Relaxed structures: Fm-3m Rh(110) on I4/mmm WSi2(101)

4 cells of Rh(110) on 3 of WSi2(101), with [1-12] along [11-1]; the film is strained by +3.4% and −3.8% in the plane and +0.4% along its normal. The learned potential PET-MAD placed the film on the substrate, for up to three pairs of terminations. DFT then relaxed up to 6 Å on each side of the interface, with the rest of the substrate held and the rest of the film rigid, and the same atoms of each slab alone.

The interface (Rh36Si24W12), relaxed in r2SCAN+rVV10:
72
Lattice="-1.6018 4.2138 0 -8.009 -4.2138 0 0 0 35.84" pbc="T T F"
Si -6.404 -1.161 6.524
Si -3.2 -1.161 6.524
Si -1.598 3.053 6.524
W -8.007 0.613 7.468
W -4.803 0.613 7.468
W -1.599 0.613 7.468
Si -8.006 -1.814 8.365
Si -4.803 -1.814 8.365
Si -3.201 2.4 8.365
Si -6.405 -0.004 9.356
Si -3.202 -0.004 9.356
Si -1.6 4.21 9.356
W -6.407 -2.421 10.387
W -4.805 1.793 10.387
W -1.602 1.793 10.387
Si -8.008 -0.623 11.347
Si -4.805 -0.623 11.347
Si -1.601 -0.623 11.347
Si -8.003 -3.022 12.337
Si -6.419 1.187 12.345
Si -3.207 1.187 12.337
W -6.42 -1.222 13.331
W -3.201 -1.224 13.305
W -1.601 2.99 13.329
Si -8.023 0.573 14.339
Si -4.804 0.569 14.339
Si -1.573 0.574 14.278
Si -4.764 -1.868 15.275
Si -3.203 2.313 15.307
Si -8.072 -1.813 15.398
W -6.375 -0.07 16.233
W -3.121 -0.068 16.176
W -0.124 -0.053 16.303
Si -6.427 -2.585 17.132
Si -1.865 1.652 17.61
Si -4.191 -1.687 17.814
Rh -4.351 0.824 18.32
Rh -3.259 3.295 18.521
Rh -7.918 -3.159 18.797
Rh -6.273 -0.971 18.788
Rh -3.889 -1.078 20.114
Rh -8.706 -1.029 20.102
Rh -2.344 1.135 20.098
Rh -7.155 1.077 20.166
Rh -7.943 -3.145 21.445
Rh -6.354 -1.026 21.448
Rh -4.702 1.052 21.418
Rh -3.171 3.209 21.392
Rh -8.743 -1.027 22.788
Rh -3.925 -1.044 22.79
Rh -7.127 1.077 22.791
Rh -2.326 1.087 22.777
Rh -7.935 -3.136 24.131
Rh -6.333 -1.029 24.131
Rh -4.731 1.078 24.131
Rh -3.129 3.184 24.131
Rh -8.737 -1.03 25.425
Rh -3.932 -1.03 25.425
Rh -7.135 1.077 25.425
Rh -2.33 1.077 25.425
Rh -7.926 -3.134 26.795
Rh -6.324 -1.027 26.795
Rh -4.723 1.08 26.795
Rh -3.121 3.186 26.795
Rh -8.729 -1.03 28.158
Rh -3.924 -1.03 28.158
Rh -7.128 1.077 28.158
Rh -2.322 1.077 28.158
Rh -7.927 -3.137 29.363
Rh -6.325 -1.03 29.363
Rh -4.723 1.077 29.363
Rh -3.121 3.184 29.363

The strained slab of Fm-3m Rh(110) alone (Rh36), relaxed in r2SCAN+rVV10:
36
Lattice="-1.6018 4.2138 0 -8.009 -4.2138 0 0 0 24" pbc="T T F"
Rh -7.902 -3.139 6.757
Rh -6.299 -1.031 6.757
Rh -4.698 1.075 6.757
Rh -3.095 3.183 6.757
Rh -8.707 -1.032 7.963
Rh -3.9 -1.032 7.965
Rh -7.105 1.075 7.965
Rh -2.301 1.075 7.965
Rh -7.91 -3.138 9.32
Rh -6.308 -1.031 9.32
Rh -4.706 1.075 9.32
Rh -3.106 3.182 9.32
Rh -8.711 -1.031 10.688
Rh -3.906 -1.032 10.689
Rh -7.109 1.076 10.688
Rh -2.304 1.076 10.689
Rh -7.913 -3.139 12.011
Rh -6.311 -1.032 12.011
Rh -4.709 1.075 12.011
Rh -3.107 3.182 12.011
Rh -8.715 -1.032 13.306
Rh -3.91 -1.032 13.306
Rh -7.113 1.075 13.306
Rh -2.308 1.075 13.306
Rh -7.904 -3.136 14.676
Rh -6.303 -1.029 14.676
Rh -4.701 1.077 14.676
Rh -3.099 3.184 14.676
Rh -8.708 -1.032 16.038
Rh -3.902 -1.032 16.038
Rh -7.106 1.075 16.038
Rh -2.3 1.075 16.038
Rh -7.905 -3.139 17.243
Rh -6.303 -1.032 17.243
Rh -4.701 1.075 17.243
Rh -3.099 3.181 17.243
